Relaxed crystal structures

Hf7AsO16 (P1), relaxed in r2SCAN:
{"group": "P1", "cell": {"a": 7.218, "b": 7.302, "c": 10.638, "alpha": 84.18, "beta": 83.64, "gamma": 89.82}, "sites": [["Hf", "1a", 0, 0, 0], ["Hf", "1a", 0.0002, 0.9983, 0.4963], ["Hf", "1a", 0.0242, 0.5204, 0.042], ["Hf", "1a", 0.2888, 0.7169, 0.2584], ["Hf", "1a", 0.2897, 0.7036, 0.7491], ["Hf", "1a", 0.3131, 0.2376, 0.2964], ["Hf", "1a", 0.314, 0.2267, 0.7942], ["Hf", "1a", 0.5009, 0.5014, 0.0068], ["Hf", "1a", 0.5217, 0.04, 0.541], ["Hf", "1a", 0.5257, 0.0264, 0.0452], ["Hf", "1a", 0.7835, 0.2052, 0.7558], ["Hf", "1a", 0.7885, 0.2156, 0.254], ["Hf", "1a", 0.8123, 0.7329, 0.7894], ["Hf", "1a", 0.8311, 0.7461, 0.2862], ["As", "1a", 0.0333, 0.4977, 0.5655], ["As", "1a", 0.5546, 0.55, 0.4981], ["O", "1a", 0.0315, 0.1728, 0.8292], ["O", "1a", 0.0313, 0.1899, 0.3301], ["O", "1a", 0.0584, 0.7406, 0.6126], ["O", "1a", 0.0585, 0.762, 0.8751], ["O", "1a", 0.0597, 0.7666, 0.1263], ["O", "1a", 0.0641, 0.8216, 0.3569], ["O", "1a", 0.1954, 0.5013, 0.4245], ["O", "1a", 0.2212, 0.4539, 0.6723], ["O", "1a", 0.2587, 0.4679, 0.9143], ["O", "1a", 0.2642, 0.4703, 0.1685], ["O", "1a", 0.2766, 0.0627, 0.4699], ["O", "1a", 0.2828, 0.0495, 0.9662], ["O", "1a", 0.3262, 0.9806, 0.7133], ["O", "1a", 0.3538, 0.9963, 0.2199], ["O", "1a", 0.4755, 0.745, 0.085], ["O", "1a", 0.487, 0.7487, 0.5789], ["O", "1a", 0.5335, 0.6755, 0.8275], ["O", "1a", 0.5402, 0.678, 0.3409], ["O", "1a", 0.5491, 0.2427, 0.6545], ["O", "1a", 0.5553, 0.2572, 0.382], ["O", "1a", 0.5557, 0.2726, 0.1345], ["O", "1a", 0.5617, 0.2642, 0.8913], ["O", "1a", 0.751, 0.9757, 0.4098], ["O", "1a", 0.7514, 0.9645, 0.9097], ["O", "1a", 0.7657, 0.9689, 0.1589], ["O", "1a", 0.7831, 0.5547, 0.9636], ["O", "1a", 0.7839, 0.9659, 0.6588], ["O", "1a", 0.8176, 0.5855, 0.4712], ["O", "1a", 0.8444, 0.4957, 0.2173], ["O", "1a", 0.8511, 0.4874, 0.7107], ["O", "1a", 0.9627, 0.2597, 0.5747], ["O", "1a", 0.972, 0.2436, 0.0775]]}
